Computed properties of Ba6AlSnSb (P-6)

Ba6AlSnSb was built from Ba6GaSb2 (P-62m; itself a constructed crystal) by replacing 50% of the Sb by Bi in an ordered pattern, then replacing Ga by Al, then replacing Bi by Sn.

r2SCAN: meta-GGA DFT (VASP), gave the structure
PBEsol: plane-wave DFT (VASP), relaxed for itself
PET-OMat-S: machine-learned potential, relaxed for itself

Computing times, on virtual CPUs of a shared Intel Xeon server
Method | k-points | One run
r2SCAN (VASP) | 4×4×6 | 5.3 min on 4 CPUs
PBEsol (VASP) | 4×4×6 | 3.5 min on 2 CPUs
r2SCAN-L (VASP) | 4×4×6 | 49 min on 2 CPUs
HSE06 (VASP) | 4×4×6 | 8.9 min on 16 CPUs
PET-OMat-S | n/a | under 1 s on 1 CPU
One run is the wall time to compute the 9-atom cell from scratch, at fixed geometry with those k-points, plus any analysis of its bands, orbitals and charges, which differs between methods. HSE06 (VASP) takes its exact exchange from every second k-point along each axis.

The crystal is hexagonal (P-6). Its primitive cell in JSON:
{"lattice_angstrom": [[9.1539, 0.0, 0.0], [-4.577, 7.9275, 0.0], [0.0, 0.0, 5.4104]], "species": ["Al", "Sn", "Sb", "Ba", "Ba", "Ba", "Ba", "Ba", "Ba"], "fractional": [[0.0, 0.0, 0.0], [0.3333, 0.6667, 0.5], [0.6667, 0.3333, 0.5], [0.4172, 0.9942, 0.0], [0.577, 0.5828, 0.0], [0.0058, 0.423, 0.0], [0.7482, 0.0029, 0.5], [0.2547, 0.2518, 0.5], [0.9971, 0.7453, 0.5]]}

At 0 K, PET-OMat-S finds no imaginary vibration in a supercell of 18 atoms.

Property | r2SCAN | PBEsol | PET-OMat-S
Formation energy (eV/atom) | −0.670 | −0.554 | −0.511
Volume per atom (Å³) | 43.63 | 41.01 | 44.41
Bulk modulus (GPa) | n/a | n/a | 21

It has no band gap in r2SCAN.